Relaxed structures: R-3m KTbS2(0001) on Fm-3m Mg2Sn(111)

4 cells of KTbS2(0001) on 3 of Mg2Sn(111), with [11-20] along [1-21]; the film is strained by +2.2% and +2.2% in the plane and −1.4% along its normal. The learned potential PET-MAD placed the film on the substrate, for up to three pairs of terminations. DFT then relaxed up to 6 Å on each side of the interface, with the rest of the substrate held and the rest of the film rigid, and the same atoms of each slab alone.

The interface (12 K, 36 Mg, 24 S, 18 Sn and 12 Tb atoms), relaxed in r2SCAN+rVV10:
102
Lattice="0 8.2516 0 -7.1461 -4.1258 0 0 0 57.6" pbc="T T F"
Mg -4.762 -0.001 6.932
Mg -7.144 4.125 6.932
Mg -2.38 4.125 6.932
Sn -2.382 1.374 7.582
Sn -4.764 5.499 7.582
Sn 0 5.499 7.582
Mg -7.143 -1.377 8.671
Mg -4.761 2.749 8.671
Mg -2.379 6.875 8.671
Mg -7.143 1.374 10.555
Mg -2.379 1.374 10.555
Mg -4.761 5.5 10.555
Sn -2.382 -1.375 11.56
Sn -4.764 2.75 11.56
Sn 0 2.751 11.56
Mg -4.764 0 12.533
Mg 0 0 12.533
Mg -2.382 4.126 12.533
Mg -2.382 -1.375 14.478
Mg -4.764 2.75 14.478
Mg 0 2.751 14.478
Sn -4.764 0 15.45
Sn 0 0 15.45
Sn -2.382 4.126 15.45
Mg -4.764 -2.751 16.423
Mg -2.382 1.375 16.423
Mg 0 5.501 16.423
Mg -4.764 0 18.368
Mg 0 0 18.368
Mg -2.382 4.126 18.368
Sn -4.764 -2.751 19.34
Sn -2.382 1.375 19.34
Sn 0 5.501 19.34
Mg -2.382 -1.375 20.313
Mg -4.764 2.75 20.313
Mg 0 2.751 20.313
Mg -4.764 -2.751 22.258
Mg -2.382 1.375 22.258
Mg 0 5.501 22.258
Sn -2.382 -1.375 23.23
Sn -4.764 2.75 23.23
Sn 0 2.75 23.23
Mg -4.718 -0.041 24.239
Mg -0.015 0.027 24.234
Mg -2.412 4.133 24.292
Mg -2.287 6.872 26.033
Mg -4.906 2.591 26.151
Mg -0.041 2.893 26.163
Sn -0.102 0 27.176
Mg -4.782 5.393 27.247
Sn -4.659 -0.093 27.26
Sn -2.323 4.198 27.317
Mg -2.402 1.451 27.815
Mg -2.361 6.613 29.114
K -5.739 2.388 29.647
K -6.766 -1.522 29.809
S -1.863 6.583 31.496
S -1.948 2.449 31.674
S -5.45 4.561 31.695
S -5.455 0.375 31.77
Tb -4.278 -1.672 33.11
Tb -0.701 0.425 33.071
Tb -4.258 2.463 33.147
Tb -0.711 4.491 33.101
S -6.703 2.462 34.541
S -6.663 -1.675 34.56
S -3.061 0.374 34.566
S -3.07 4.539 34.575
K -5.468 0.393 36.686
K -1.895 2.456 36.686
K -5.468 4.519 36.686
K -1.895 6.582 36.686
S -4.277 -1.669 38.816
S -0.704 0.394 38.816
S -4.277 2.457 38.816
S -0.704 4.52 38.816
Tb -6.658 -1.669 40.273
Tb -3.085 0.394 40.273
Tb -6.658 2.457 40.273
Tb -3.085 4.52 40.273
S -5.468 0.393 41.731
S -1.895 2.456 41.731
S -5.468 4.519 41.731
S -1.895 6.582 41.731
K -4.277 -1.669 43.861
K -0.704 0.393 43.861
K -4.277 2.456 43.861
K -0.704 4.519 43.861
S -6.681 -1.669 45.973
S -3.065 0.394 45.972
S -6.681 2.457 45.973
S -3.065 4.52 45.972
Tb -5.443 0.391 47.389
Tb -5.443 4.517 47.389
Tb -1.92 2.451 47.455
Tb -1.92 6.577 47.455
S -4.291 -1.669 48.84
S -4.291 2.457 48.84
S -0.684 0.392 48.889
S -0.684 4.518 48.889
K -6.627 -1.673 50.692
K -6.627 2.453 50.692

The strained slab of R-3m KTbS2(0001) alone (12 K, 24 S and 12 Tb atoms), relaxed in r2SCAN+rVV10:
48
Lattice="0 8.2516 0 -7.1461 -4.1258 0 0 0 34.56" pbc="T T F"
K -6.683 -1.677 6.864
K -6.683 2.448 6.864
S -5.476 0.387 8.639
S -5.476 4.512 8.639
S -1.872 2.451 8.686
S -1.872 6.577 8.685
Tb -4.24 -1.677 10.086
Tb -0.721 0.385 10.147
Tb -4.239 2.449 10.085
Tb -0.722 4.511 10.147
S -6.63 -1.677 11.573
S -3.101 0.385 11.567
S -6.63 2.449 11.573
S -3.101 4.511 11.567
K -5.459 0.387 13.69
K -1.886 2.45 13.69
K -5.459 4.513 13.69
K -1.886 6.576 13.69
S -4.269 -1.675 15.82
S -0.696 0.387 15.82
S -4.269 2.45 15.82
S -0.696 4.513 15.82
Tb -6.649 -1.676 17.277
Tb -3.076 0.387 17.277
Tb -6.649 2.45 17.277
Tb -3.076 4.513 17.277
S -5.459 0.386 18.734
S -1.886 2.449 18.734
S -5.459 4.512 18.734
S -1.886 6.575 18.734
K -4.268 -1.676 20.864
K -0.695 0.387 20.864
K -4.268 2.45 20.864
K -0.695 4.513 20.864
S -6.673 -1.675 22.977
S -3.056 0.387 22.976
S -6.673 2.451 22.977
S -3.056 4.513 22.976
Tb -5.435 0.384 24.393
Tb -5.435 4.51 24.393
Tb -1.912 2.445 24.459
Tb -1.912 6.571 24.459
S -4.282 -1.676 25.844
S -4.282 2.45 25.844
S -0.675 0.385 25.893
S -0.675 4.511 25.893
K -6.619 -1.679 27.696
K -6.619 2.446 27.696
